Relaxed point defects in As2O3 (P21)

Each is one defect in a periodic cell, named by the atoms that it adds and removes. Nearby atoms may have rearranged, and its site needn't be the most stable one. Unless it was free, the lattice is the bulk crystal's, which may come from another functional.

One O vacancy (As32O47), relaxed in r2SCAN+rVV10:
79
Lattice="-6.1242 0 -8.7242 8.2115 -9.0102 0.1352 0 -18.0203 0" pbc="T T T"
O -1.596 -13.966 -8.294
As -0.992 -20.208 -8.206
O -1.593 -18.526 -8.226
As -1.088 -15.676 -8.174
As -1.038 -11.202 -8.179
O -1.59 -5.08 -8.214
O -1.409 -9.461 -8.134
As -0.986 -6.774 -8.059
O 2.173 -25.173 -7.973
O 2.078 -11.648 -7.972
O 2.087 -20.677 -7.929
O 1.992 -16.185 -7.948
O -4.094 -17.986 -7.655
O -4.1 -13.423 -7.699
O -3.862 -8.411 -7.724
O -4.065 -4.354 -7.706
As 2.322 -22.392 -7.475
As 2.588 -17.812 -7.521
As 2.349 -13.345 -7.492
As 2.329 -8.869 -7.492
As -3.425 -2.378 -5.466
As -3.47 -15.868 -5.449
As -3.469 -11.378 -5.436
As -3.4 -6.849 -5.405
O 3.114 -16.42 -5.206
O 3.087 -11.935 -5.234
O 3.07 -7.472 -5.17
O 3.088 -21.038 -5.148
As 0.135 -18.532 -4.88
O -2.545 -17.297 -4.915
O -2.535 -12.806 -4.912
O -2.559 -8.324 -4.858
O -2.58 -3.83 -4.867
As 0.109 -14.028 -4.843
As 0.075 -9.526 -4.822
As 0.059 -5.014 -4.81
O 0.525 -21.318 -4.601
O 0.575 -16.817 -4.642
O 0.55 -12.311 -4.612
O 0.518 -7.807 -4.593
O 1.598 -19.075 -3.985
O 1.569 -10.053 -3.963
O 1.546 -5.554 -3.95
O 1.576 -14.561 -3.95
As 2.044 -16.275 -3.751
As 2.04 -11.763 -3.76
O 4.657 -24.062 -3.697
As 2.003 -20.797 -3.718
O 4.666 -19.596 -3.68
O 4.67 -10.55 -3.735
As 1.996 -7.271 -3.723
O 4.669 -15.083 -3.641
O -0.959 -18.739 -3.451
O -0.979 -14.225 -3.404
O -0.976 -9.718 -3.356
O -0.992 -5.184 -3.339
As 5.563 -22.621 -3.16
As 5.577 -9.121 -3.178
As 5.548 -18.151 -3.109
As 5.529 -13.618 -3.1
As -0.301 -15.633 -1.071
As -0.18 -11.103 -1.051
As -0.33 -6.61 -1.069
As -0.3 -2.099 -1.095
O 6.121 -24.815 -0.864
O 6.232 -20.009 -0.893
O 6.094 -15.668 -0.915
O 6.124 -11.178 -0.939
O -0.069 -18.411 -0.614
O -0.144 -13.915 -0.581
O 0.271 -9.424 -0.616
O -0.074 -4.901 -0.593
O 3.723 -20.819 -0.444
As 3.075 -17.974 -0.4
As 3.067 -13.385 -0.443
As 3.133 -4.483 -0.416
O 3.578 -16.257 -0.327
O 3.59 -11.673 -0.331
As 3.496 -8.472 -0.319

One interstitial H atom (As32HO48, charge +1), loosely relaxed in r2SCAN+rVV10:
81
Lattice="-6.1242 0 -8.7242 8.2115 -9.0102 0.1352 -8.2115 -9.0102 -0.1352" pbc="T T T"
O -9.755 -9.133 -8.481
O -9.717 -13.639 -8.427
O -9.75 -4.654 -8.44
As -9.263 -10.853 -8.317
O -1.502 -9.145 -8.262
O -6.608 -12.204 -8.164
As -9.38 -6.387 -8.208
O -6.596 -3.198 -8.2
O -6.592 -16.689 -8.139
As -1.064 -10.877 -8.118
O -6.549 -7.685 -8.091
As -1.035 -6.359 -8.112
O -4.054 -4.092 -7.859
O -12.268 -8.644 -7.818
O -4.06 -13.09 -7.717
O -4.019 -8.597 -7.671
As -5.751 -13.676 -7.621
As -5.689 -9.2 -7.556
As -5.711 -4.575 -7.589
As 2.448 -9.154 -7.462
As -3.42 -11.441 -5.456
O -5.105 -3.053 -5.461
As -3.387 -2.481 -5.484
As -3.436 -15.935 -5.446
O -5.14 -11.946 -5.363
As -3.413 -6.95 -5.425
O -5.156 -16.442 -5.344
O -5.121 -7.495 -5.292
O -10.822 -8.431 -5.083
As -8.117 -9.522 -4.964
As 0.055 -14.048 -4.855
O -2.613 -12.946 -4.931
As 0.104 -9.507 -4.889
O -2.566 -8.442 -4.94
O -2.565 -3.952 -4.88
O -7.648 -12.314 -4.714
O 0.539 -12.322 -4.744
O -7.698 -7.798 -4.714
As 0.092 -5.021 -4.717
O 0.529 -7.794 -4.553
O -6.632 -5.534 -4.161
O 1.623 -10.079 -4.093
O -6.636 -10.038 -4.07
As 2.02 -11.807 -3.856
As -6.151 -11.748 -3.875
As -6.205 -7.251 -3.858
O -3.554 -1.683 -3.869
O -3.469 -15.198 -3.784
O -3.495 -10.684 -3.803
O -3.411 -6.219 -3.754
O 1.573 -5.559 -3.832
As 2.043 -7.295 -3.715
O -9.21 -9.769 -3.529
O -0.928 -9.801 -3.428
O -0.942 -14.173 -3.348
As -2.667 -13.685 -3.271
As -2.622 -9.215 -3.288
As 5.507 -9.211 -3.176
O -0.928 -5.104 -3.188
As -2.693 -4.683 -3.22
H 0.136 -5.034 -1.482
As -0.376 -15.932 -1.066
As -0.345 -11.419 -1.063
As -0.562 -7.196 -1.061
As -0.39 -2.342 -1.116
O -2.072 -15.369 -0.996
O -2.031 -10.816 -1.026
O -2.169 -6.498 -0.954
O -2.087 -1.852 -1.011
O 0.361 -5.559 -0.692
O -4.563 -11.41 -0.566
As -5.138 -8.615 -0.604
As 3.221 -4.126 -0.563
O 0.463 -14.455 -0.532
As 3.109 -13.109 -0.472
O 0.479 -9.935 -0.485
O 0.439 -0.903 -0.53
As 3.153 -8.615 -0.437
O -4.707 -6.881 -0.419
O 3.603 -11.39 -0.316
O 3.618 -6.888 -0.291

One interstitial H atom (As32HO48, charge -1), loosely relaxed in r2SCAN+rVV10:
81
Lattice="-6.1242 0 -8.7242 8.2115 -9.0102 0.1352 -8.2115 -9.0102 -0.1352" pbc="T T T"
O -9.749 -13.562 -8.545
O -9.738 -4.665 -8.457
O -9.624 -9.058 -8.362
O -1.524 -9.135 -8.304
As -9.303 -6.413 -8.269
O -6.624 -16.831 -8.173
O -6.636 -12.378 -8.177
As -1.12 -6.251 -8.203
O -6.683 -3.33 -8.171
As -1.097 -10.858 -8.115
O -6.628 -7.802 -8.144
As -8.981 -10.726 -8.038
O -12.253 -8.686 -7.855
O -4.042 -8.48 -7.819
O -4.048 -13.143 -7.707
O -4.078 -4.06 -7.73
As -5.71 -13.795 -7.631
As -5.699 -9.241 -7.596
As -5.704 -4.744 -7.631
H -7.637 -9.996 -7.548
As 2.488 -9.274 -7.501
As -3.485 -11.431 -5.452
As -3.458 -6.937 -5.458
As -3.456 -2.429 -5.477
As -3.465 -15.942 -5.428
O -5.172 -12.014 -5.314
O -5.151 -7.503 -5.319
O -5.161 -2.973 -5.319
O 3.052 -7.502 -5.168
O -10.814 -8.396 -5.013
As 0.113 -14.004 -4.873
O -2.594 -12.892 -4.937
As -8.195 -9.484 -4.929
O -2.598 -8.412 -4.923
As 0.057 -4.995 -4.871
O -2.613 -3.915 -4.942
O -7.734 -12.28 -4.766
As 0.088 -9.506 -4.84
O -7.709 -7.769 -4.736
O 0.515 -12.281 -4.579
O 0.496 -7.779 -4.587
O -6.67 -10.031 -4.132
O -6.618 -5.529 -4.121
O 1.576 -10.024 -3.96
O 1.557 -5.515 -4.01
As -6.25 -11.757 -3.874
As -6.212 -7.257 -3.866
O -3.542 -15.134 -3.801
O -3.547 -10.655 -3.805
O -3.528 -6.163 -3.807
O -3.497 -1.669 -3.805
As 2.011 -11.749 -3.722
As 1.984 -7.231 -3.723
O -0.968 -14.275 -3.444
O -0.98 -9.758 -3.394
O -9.195 -9.669 -3.422
O -0.983 -5.232 -3.404
As -2.648 -13.671 -3.284
As -2.675 -9.191 -3.273
As -2.682 -4.679 -3.29
As 5.503 -9.186 -3.1
As -0.383 -16.019 -1.066
As -0.395 -11.519 -1.057
As -0.435 -2.52 -1.053
O -2.02 -15.321 -1.003
O -2.07 -10.948 -0.965
As -0.393 -7.016 -1.035
O -2.074 -6.404 -0.988
O -2.111 -1.895 -0.987
As -5.001 -8.745 -0.566
O 0.562 -14.605 -0.518
As 3.128 -13.135 -0.466
O -4.739 -11.229 -0.484
O 0.526 -10.103 -0.466
As 3.149 -8.588 -0.525
O -4.627 -6.947 -0.453
O 3.637 -6.87 -0.473
O 0.496 -5.558 -0.525
As 3.101 -3.873 -0.541
O 0.46 -1.07 -0.526
O 3.566 -11.403 -0.294

One interstitial H atom (As32HO48, atomic moments summing to 0.6 μB), loosely relaxed in r2SCAN+rVV10:
81
Lattice="-6.1242 0 -8.7242 8.2115 -9.0102 0.1352 -8.2115 -9.0102 -0.1352" pbc="T T T"
O -9.657 -13.65 -8.613
O -9.706 -4.64 -8.422
O -9.818 -9.157 -8.299
O -1.472 -9.167 -8.341
O -6.632 -16.712 -8.167
O -6.627 -12.273 -8.193
As -9.315 -10.882 -8.248
O -6.516 -7.724 -8.185
As -9.279 -6.369 -8.209
As -1.036 -6.365 -8.211
As -1.053 -10.899 -8.124
O -6.509 -3.115 -7.978
O -4.051 -13.108 -7.764
O -12.327 -8.605 -7.761
O -3.886 -4.171 -7.8
As -5.731 -13.72 -7.672
As -5.693 -9.233 -7.659
O -4.001 -8.665 -7.74
As 2.403 -9.165 -7.44
As -5.513 -4.287 -7.076
O -4.998 -3.108 -5.765
As -3.322 -2.464 -5.668
As -3.415 -6.941 -5.455
As -3.51 -15.886 -5.437
O -5.114 -11.993 -5.373
As -3.412 -11.438 -5.446
O -5.128 -7.443 -5.323
O -10.788 -8.324 -5.095
O 3.028 -7.504 -5.138
As -8.116 -9.478 -5.041
O -2.514 -3.921 -4.997
O -2.554 -12.91 -4.91
O -2.595 -8.43 -4.912
As 0.146 -13.983 -4.766
O -7.661 -12.287 -4.85
As 0.064 -4.992 -4.819
As 0.106 -9.543 -4.736
O -7.679 -7.771 -4.721
O 0.495 -7.799 -4.525
O 0.469 -12.284 -4.323
O -6.635 -10.034 -4.172
O -3.587 -1.663 -4.066
O -6.608 -5.546 -4.002
O 1.555 -5.516 -3.954
As -6.194 -11.753 -3.939
O -3.59 -15.119 -3.788
O -3.546 -10.673 -3.8
O 1.563 -10.018 -3.788
As -6.175 -7.278 -3.849
O -3.416 -6.14 -3.818
As 1.988 -7.241 -3.679
O -9.219 -9.79 -3.625
O -0.995 -14.382 -3.42
As -2.641 -13.696 -3.267
As 1.828 -11.717 -3.26
O -1.017 -9.761 -3.328
As -2.711 -9.189 -3.257
As 5.496 -9.246 -3.272
O -0.932 -5.037 -3.276
As -2.693 -4.59 -3.321
H 0.119 -5.091 -1.682
As -0.531 -7.143 -1.158
As -0.363 -15.994 -1.106
O -2.064 -15.45 -1.089
As -0.447 -11.458 -1.097
O -2.198 -6.516 -1.007
O -2.027 -1.97 -0.97
O -2.065 -10.691 -0.907
As -0.315 -2.469 -0.936
O 0.318 -5.586 -0.848
O 0.476 -14.505 -0.583
O -4.588 -11.397 -0.566
O 0.515 -10.044 -0.55
As 3.176 -4.117 -0.598
As 3.156 -13.147 -0.486
As 3.164 -8.65 -0.5
As -5.13 -8.599 -0.502
O 0.459 -0.929 -0.497
O 3.616 -6.918 -0.362
O 3.63 -11.416 -0.348
O -4.684 -6.877 -0.302

One interstitial Zn atom (As32O48Zn, charge +2), loosely relaxed in r2SCAN+rVV10:
81
Lattice="-6.1242 0 -8.7242 8.2115 -9.0102 0.1352 -8.2115 -9.0102 -0.1352" pbc="T T T"
O -9.686 -9.187 -8.438
O -6.309 -16.552 -8.335
O -9.625 -13.703 -8.298
O -6.57 -12.145 -8.251
As -9.069 -10.875 -8.29
O -9.754 -4.664 -8.339
O -1.5 -9.143 -8.243
O -6.602 -7.704 -8.2
As -9.274 -6.368 -8.175
O -6.464 -3.147 -8.15
As -1.085 -10.881 -8.067
As -0.907 -6.446 -8.088
O -4.047 -4.061 -7.869
O -12.248 -9.097 -7.832
As -5.773 -13.661 -7.734
O -4.075 -13.12 -7.738
As -5.73 -9.173 -7.667
O -4.052 -8.567 -7.739
As -5.764 -4.738 -7.72
As 2.302 -9.119 -7.605
Zn -3.877 -2.062 -7.628
As -3.464 -15.974 -5.462
As -3.472 -11.453 -5.467
O -5.183 -11.98 -5.367
O -5.168 -7.412 -5.378
As -3.452 -6.901 -5.439
O 3.051 -7.539 -5.281
As -3.542 -2.468 -5.185
O -5.177 -3.131 -5.137
O -10.825 -8.442 -5.036
O -2.647 -12.956 -4.938
As -8.106 -9.559 -4.948
As 0 -9.526 -4.878
O -2.649 -8.411 -4.93
As 0.024 -14.061 -4.833
As 0.076 -5.028 -4.838
O -2.548 -3.852 -4.801
O -7.705 -12.324 -4.689
O -7.694 -7.83 -4.737
O 0.491 -7.812 -4.707
O 0.422 -12.329 -4.608
O 1.523 -10.077 -4.068
O -6.704 -5.55 -4.08
O -6.638 -10.077 -4.045
O 1.586 -5.585 -4.031
As -6.185 -11.804 -3.869
As -6.201 -7.262 -3.897
O -3.582 -15.208 -3.823
O -3.529 -10.692 -3.814
As 1.98 -7.32 -3.817
O -3.539 -6.148 -3.779
As 1.841 -11.786 -3.652
O -3.592 -1.595 -3.656
O -9.195 -9.772 -3.497
O -1.038 -14.274 -3.368
O -0.995 -9.696 -3.373
O -0.959 -5.31 -3.358
As -2.744 -13.716 -3.303
As -2.715 -9.191 -3.292
As -2.64 -4.738 -3.176
As 5.578 -9.119 -3.088
As -0.319 -15.792 -1.286
As -0.312 -11.387 -1.166
O -2.046 -10.855 -1.09
As -0.466 -6.964 -1.123
As -0.458 -2.454 -1.133
O -2.05 -15.373 -1.035
O -2.158 -6.379 -0.974
O -2.118 -1.879 -0.965
O 0.464 -14.311 -0.716
O 0.492 -9.907 -0.607
As -4.995 -8.627 -0.63
O 0.413 -5.444 -0.625
O 0.415 -0.973 -0.606
As 3.349 -4.307 -0.508
As 3.152 -13.124 -0.448
O -4.526 -11.499 -0.371
As 3.171 -8.59 -0.443
O 3.585 -11.396 -0.263
O -4.703 -6.936 -0.259
O 3.673 -6.865 -0.203

One interstitial Zn atom (As32O48Zn), loosely relaxed in r2SCAN+rVV10:
81
Lattice="-6.1242 0 -8.7242 8.2115 -9.0102 0.1352 -8.2115 -9.0102 -0.1352" pbc="T T T"
O -9.746 -9.274 -8.437
O -9.757 -4.725 -8.379
O -6.739 -3.35 -8.403
As -9.251 -10.992 -8.335
O -6.475 -16.706 -8.201
O -6.63 -12.264 -8.167
O -1.561 -9.207 -8.209
O -6.648 -7.79 -8.19
As -9.308 -6.448 -8.201
O -1.598 -4.735 -8.216
As -1.046 -10.92 -8.132
As -1.057 -6.457 -8.094
O -4.227 -4.156 -7.896
O -4.065 -13.114 -7.753
O -12.262 -8.884 -7.768
As -5.947 -4.833 -7.827
As -5.74 -13.726 -7.652
O -4.086 -8.615 -7.713
As -5.764 -9.224 -7.611
As 2.395 -9.246 -7.509
Zn -4.11 -2.717 -6.546
O -5.777 -3.057 -5.767
As -3.476 -15.939 -5.415
O -5.147 -11.954 -5.353
As -3.427 -11.449 -5.443
O -5.124 -7.283 -5.366
As -3.393 -6.858 -5.432
As -2.25 -2.191 -5.28
O 3.09 -7.623 -5.168
O -10.704 -8.297 -4.97
O -2.612 -12.942 -4.893
As -8.049 -9.414 -4.856
O -2.642 -8.391 -4.908
O -2.421 -3.982 -4.87
As 0.03 -9.532 -4.84
As 0.152 -5.067 -4.817
As 0.07 -13.957 -4.727
O -7.661 -12.343 -4.654
O 0.506 -7.804 -4.685
O -7.576 -7.699 -4.653
O 0.293 -12.273 -4.189
As 2.041 -11.771 -3.954
O -6.592 -10.054 -3.983
O 1.54 -10.029 -4.017
O 1.668 -5.607 -4.021
O -6.641 -5.445 -3.961
O -3.656 -15.141 -3.787
As -6.15 -11.781 -3.846
O -3.505 -10.668 -3.807
As 1.988 -7.354 -3.754
As -6.095 -7.136 -3.83
O -3.472 -6.104 -3.77
O -3.256 -1.608 -3.849
O -1.075 -14.418 -3.391
As -2.718 -13.723 -3.253
O -0.984 -9.658 -3.339
O -9.073 -9.483 -3.335
As -2.701 -9.168 -3.264
O -0.862 -5.393 -3.335
As -2.52 -4.701 -3.22
As 5.598 -9.096 -3.051
As -0.46 -2.415 -1.217
As -0.369 -15.936 -1.123
As -0.356 -11.497 -1.085
O -2.074 -10.953 -1.069
As -0.496 -7.104 -1.148
O -2.08 -15.39 -0.964
O -2.166 -6.472 -0.987
O -2.117 -1.772 -1.045
O 0.419 -5.619 -0.7
O 0.457 -14.453 -0.588
As 3.161 -4.252 -0.554
As 3.149 -13.182 -0.476
O -4.626 -11.533 -0.511
O 0.455 -10.017 -0.511
As -5.122 -8.717 -0.547
O 0.445 -1.03 -0.54
As 3.119 -8.69 -0.44
O 3.625 -11.464 -0.323
O -4.701 -6.989 -0.292
O 3.614 -6.969 -0.303

One interstitial Zn atom (As32O48Zn, charge +1, atomic moments summing to 0.7 μB), loosely relaxed in r2SCAN+rVV10:
81
Lattice="-6.1242 0 -8.7242 8.2115 -9.0102 0.1352 -8.2115 -9.0102 -0.1352" pbc="T T T"
O -9.724 -9.206 -8.363
O -9.85 -4.723 -8.353
O -6.766 -3.351 -8.421
O -6.132 -16.561 -8.323
As -9.092 -10.885 -8.262
O -6.608 -12.114 -8.247
O -1.596 -9.193 -8.188
O -1.491 -4.733 -8.178
As -1.115 -10.916 -8.112
O -6.722 -7.78 -8.115
As -0.966 -6.472 -8.127
As -9.39 -6.432 -8.133
O -4.156 -4.103 -7.926
O -4.118 -8.519 -7.778
As -5.879 -4.749 -7.783
As -5.852 -13.636 -7.714
O -4.141 -13.128 -7.705
O -12.312 -9.248 -7.741
As -5.762 -9.204 -7.636
As 2.264 -9.198 -7.6
Zn -3.938 -2.226 -7.034
O -5.502 -2.6 -6.021
As -3.531 -11.439 -5.461
As -3.389 -6.937 -5.451
As -3.523 -15.9 -5.408
O -5.114 -7.391 -5.408
O -5.229 -12.014 -5.323
As -2.315 -2.347 -5.179
O 3.034 -7.552 -5.149
O -10.794 -8.32 -5.001
As 0.11 -13.959 -4.872
O -2.638 -12.901 -4.949
As -8.137 -9.435 -4.861
O -2.627 -8.461 -4.938
As 0.038 -9.523 -4.832
O -7.604 -7.749 -4.804
As 0.078 -5.127 -4.757
O -2.601 -4.045 -4.82
O -7.756 -12.38 -4.675
O 0.496 -12.257 -4.557
O 0.454 -7.784 -4.576
As 2.212 -11.686 -4.213
O -6.605 -5.487 -4.132
O -6.682 -10.075 -4.031
O 1.55 -10.004 -3.996
As -6.133 -7.188 -3.92
O 1.593 -5.595 -3.93
O -3.589 -15.112 -3.78
As -6.253 -11.812 -3.847
O -3.582 -10.684 -3.806
O -3.505 -6.232 -3.76
O -3.233 -1.653 -3.822
As 1.966 -7.343 -3.696
O -0.992 -14.254 -3.444
O -1.013 -9.76 -3.364
As -2.669 -13.651 -3.298
O -9.132 -9.399 -3.319
As -2.716 -9.212 -3.282
O -0.952 -5.359 -3.261
As 5.538 -9.049 -3.068
As -2.651 -4.812 -3.136
As -0.276 -15.817 -1.245
As -0.36 -11.381 -1.188
As -0.566 -2.432 -1.248
O -2.122 -10.886 -1.105
As -0.567 -7.091 -1.071
O -2.218 -1.808 -1.051
O -2.035 -15.469 -1.029
O -2.267 -6.492 -0.931
O 0.385 -14.27 -0.691
O 0.412 -9.893 -0.598
O 0.372 -5.629 -0.621
O 0.324 -1.016 -0.612
As -5.105 -8.751 -0.504
As 3.125 -8.633 -0.462
As 3.265 -4.216 -0.494
As 3.059 -13.162 -0.438
O 3.532 -11.442 -0.273
O 3.662 -6.922 -0.296
O -4.604 -11.478 -0.179
O -4.834 -7.03 -0.158

One interstitial S atom (As32O48S, charge -2), loosely relaxed in r2SCAN+rVV10:
81
Lattice="-6.1242 0 -8.7242 8.2115 -9.0102 0.1352 -8.2115 -9.0102 -0.1352" pbc="T T T"
O -6.776 -16.715 -8.516
O -9.759 -4.653 -8.541
O -9.928 -9.134 -8.396
As -9.325 -6.395 -8.368
O -1.683 -4.624 -8.285
As -9.458 -10.849 -8.172
O -1.666 -9.148 -8.238
O -6.769 -7.739 -8.213
As -1.099 -6.312 -8.245
O -6.702 -3.186 -8.244
As -1.136 -10.857 -8.149
O -6.754 -12.324 -8.012
O -12.483 -8.537 -7.977
O -4.099 -13.053 -7.806
O -4.182 -8.406 -7.82
As 2.255 -9.145 -7.706
As -5.944 -4.699 -7.67
O -4.217 -4.208 -7.707
As -5.749 -13.741 -7.608
As -5.834 -9.078 -7.556
As -3.226 -16.073 -5.606
As -3.403 -11.522 -5.581
As -3.45 -6.951 -5.618
O -5.243 -6.94 -5.592
O -5.006 -16.194 -5.483
O -5.168 -11.8 -5.387
As -3.217 -2.957 -5.423
O -10.826 -8.672 -5.299
O -3.259 -8.693 -5.168
O -2.817 -13.151 -5.139
O -1.964 -4.336 -5.047
O -7.553 -7.845 -4.931
O 0.803 -12.319 -4.836
S 2.988 -10.187 -4.848
As -8.121 -9.54 -4.785
As 0.091 -13.924 -4.749
As 0.271 -5.173 -4.611
O -7.576 -12.413 -4.474
O 0.734 -7.868 -4.512
O -4.315 -3.977 -4.52
As -0.146 -9.435 -4.447
As -6.134 -7.207 -4.036
O -2.411 -2.069 -4.002
O -2.991 -15.444 -3.905
O -3.082 -10.903 -3.897
O -6.631 -10.066 -3.874
O -3.22 -6.49 -3.898
As -6.07 -11.771 -3.803
As 2.31 -7.376 -3.774
O -6.818 -5.587 -3.838
O 1.81 -5.658 -3.68
As 1.943 -11.582 -3.563
As -2.71 -0.416 -3.483
As -2.784 -13.74 -3.41
As -3.116 -9.157 -3.422
As -2.578 -4.862 -3.42
O -0.995 -13.707 -3.293
O -9.119 -9.221 -3.323
O -1.384 -8.865 -3.24
O -0.771 -5.497 -3.209
O 0.679 -10.275 -3.13
As -0.472 -15.754 -1.305
As -0.458 -6.981 -1.179
As -0.505 -2.44 -1.17
O -2.146 -15.115 -1.123
O -2.19 -6.513 -1.136
O -2.137 -1.723 -0.996
As -0.52 -11.491 -0.914
O -2.2 -10.859 -0.856
As -5.223 -8.607 -0.655
O 0.462 -1.034 -0.67
O 0.439 -14.418 -0.566
As 3.086 -13.122 -0.561
O 0.282 -5.469 -0.563
As 3.045 -8.61 -0.51
O -4.712 -6.888 -0.507
O 3.602 -6.901 -0.47
As 2.964 -4.109 -0.453
O -4.775 -11.395 -0.405
O 3.57 -11.399 -0.404
O 0.377 -10.06 -0.339

One interstitial S atom (As32O48S), loosely relaxed in r2SCAN+rVV10:
81
Lattice="-6.1242 0 -8.7242 8.2115 -9.0102 0.1352 -8.2115 -9.0102 -0.1352" pbc="T T T"
O -9.809 -13.758 -8.693
O -9.742 -9.22 -8.661
As -9.346 -10.927 -8.63
O -6.344 -12.24 -8.381
O -9.711 -4.726 -8.379
As -9.282 -6.459 -8.257
O -1.595 -9.218 -8.216
As -1.141 -6.442 -8.225
O -6.642 -16.87 -8.115
O -6.687 -7.795 -8.138
O -6.667 -3.316 -8.115
As -1.096 -10.928 -8.045
O -12.248 -8.633 -7.895
O -4.129 -8.607 -7.77
O -4.064 -4.106 -7.792
As -5.748 -13.769 -7.698
O -4.008 -13.349 -7.654
As -5.792 -9.261 -7.664
As -5.733 -4.74 -7.593
As 2.506 -9.278 -7.446
S -8.753 -11.565 -6.786
As -3.495 -11.436 -5.483
As -3.509 -6.873 -5.457
As -3.463 -2.445 -5.453
O -5.118 -16.451 -5.355
As -3.406 -15.93 -5.446
O -5.194 -11.973 -5.298
O -5.196 -7.449 -5.263
O -5.164 -3.035 -5.296
O -10.781 -8.401 -5.035
O -2.596 -8.345 -5.002
O -2.601 -12.882 -4.93
As 0.13 -9.476 -4.893
O -2.624 -3.933 -4.893
As 0.119 -13.996 -4.789
As -8.07 -9.326 -4.844
As 0.182 -5.015 -4.697
O 0.497 -12.255 -4.598
O 0.571 -7.766 -4.601
O -7.673 -12.31 -4.422
O -7.681 -7.628 -4.381
O -6.603 -9.968 -3.985
O 1.597 -10.024 -4.007
O -6.577 -5.393 -4.015
O -3.524 -10.598 -3.87
O -3.491 -15.149 -3.81
As -6.135 -11.678 -3.758
O -3.531 -6.154 -3.785
O 1.63 -5.584 -3.781
O -3.504 -1.66 -3.804
As 2.002 -11.755 -3.727
As 2.078 -7.316 -3.712
As -6.106 -7.096 -3.719
O -0.966 -9.703 -3.466
O -9.183 -9.714 -3.45
As -2.656 -9.123 -3.365
O -0.963 -14.175 -3.345
As -2.675 -13.652 -3.284
O -0.987 -5.3 -3.341
As -2.668 -4.677 -3.251
As 5.529 -9.186 -3.123
As -0.285 -11.443 -1.245
O -2.071 -11.027 -1.214
As -0.41 -7.011 -1.051
As -0.397 -16.121 -1.044
O -2.076 -15.509 -1.021
O -2.093 -6.412 -0.989
As -0.443 -2.519 -1.023
O -2.111 -1.885 -0.919
O -4.672 -11.489 -0.706
As -5.169 -8.615 -0.698
O 0.393 -9.916 -0.649
As 3.005 -4.234 -0.606
O 0.485 -14.654 -0.548
As 3.091 -8.754 -0.485
O 3.568 -7.027 -0.451
O -4.619 -6.932 -0.495
O 0.448 -5.553 -0.49
O 0.474 -1.088 -0.472
As 3.149 -13.225 -0.415
O 3.565 -11.492 -0.221

One interstitial S atom (As32O48S, charge +2), loosely relaxed in r2SCAN+rVV10:
81
Lattice="-6.1242 0 -8.7242 8.2115 -9.0102 0.1352 -8.2115 -9.0102 -0.1352" pbc="T T T"
O -9.656 -13.601 -8.556
As -9.285 -10.823 -8.354
O -9.802 -9.12 -8.353
O -6.619 -7.712 -8.353
As -5.627 -9.083 -8.281
O -9.757 -4.593 -8.255
O -6.448 -16.472 -8.159
O -1.444 -9.088 -8.154
As -9.306 -6.331 -8.177
As -0.959 -6.299 -8.219
O -6.41 -11.896 -8.142
O -6.564 -3.141 -8.13
O -4.022 -8.585 -7.964
As -1.047 -10.841 -7.948
O -4.002 -4.077 -7.884
O -12.303 -8.675 -7.744
As -5.691 -4.632 -7.709
As -5.778 -13.668 -7.588
O -4.082 -13.23 -7.512
As 2.373 -9.046 -7.458
S -6.352 -10.718 -7.006
O -5.111 -7.778 -5.481
As -3.429 -7.156 -5.536
O -5.074 -2.832 -5.505
As -3.298 -2.524 -5.507
As -3.453 -15.959 -5.401
O -5.227 -16.29 -5.335
As -3.618 -11.551 -5.267
As -8.076 -5.091 -5.072
O -11.035 -8.537 -5.019
O -7.696 -7.935 -4.98
O -2.734 -4.151 -5.012
O -5.172 -12.366 -4.89
As -8.333 -9.602 -4.882
O -2.548 -8.625 -4.927
O -2.521 -12.885 -4.825
As 0.227 -9.646 -4.789
O -7.82 -12.439 -4.716
O 0.644 -12.394 -4.66
As -0.045 -5.156 -4.714
O 0.542 -7.945 -4.459
O -6.547 -5.703 -4.34
O -6.779 -10.174 -4.129
As -6.218 -7.45 -4.06
O -3.569 -6.398 -3.889
As 2.183 -11.931 -3.85
O 1.632 -10.199 -3.831
O -3.272 -1.879 -3.804
O -3.443 -15.208 -3.748
As -6.437 -11.884 -3.677
As 2.049 -7.289 -3.66
O 1.385 -5.639 -3.721
O -3.629 -10.712 -3.622
O -0.852 -14.325 -3.432
O -1.003 -9.939 -3.289
O -9.225 -9.452 -3.308
O -1.15 -5.257 -3.264
As -2.909 -4.829 -3.337
As -2.549 -13.755 -3.223
As -2.809 -9.209 -3.243
As 5.419 -9.262 -3.089
As -0.562 -11.065 -1.809
As -0.534 -6.714 -1.307
As -0.269 -15.803 -1.121
O -2.011 -15.421 -1.126
O -2.067 -10.515 -1.099
O 0.581 -9.802 -1.132
O -2.217 -6.273 -0.996
As -0.472 -2.341 -1.032
O -2.21 -1.927 -0.906
O 0.373 -5.348 -0.666
O 0.331 -14.17 -0.564
O -4.567 -11.361 -0.603
As 3.406 -8.624 -0.592
As 3.196 -4.091 -0.611
As -5.157 -8.558 -0.506
O 0.284 -0.813 -0.495
O 3.717 -6.886 -0.405
As 3.117 -13.052 -0.277
O -4.702 -6.831 -0.286
O 3.509 -11.327 0.019
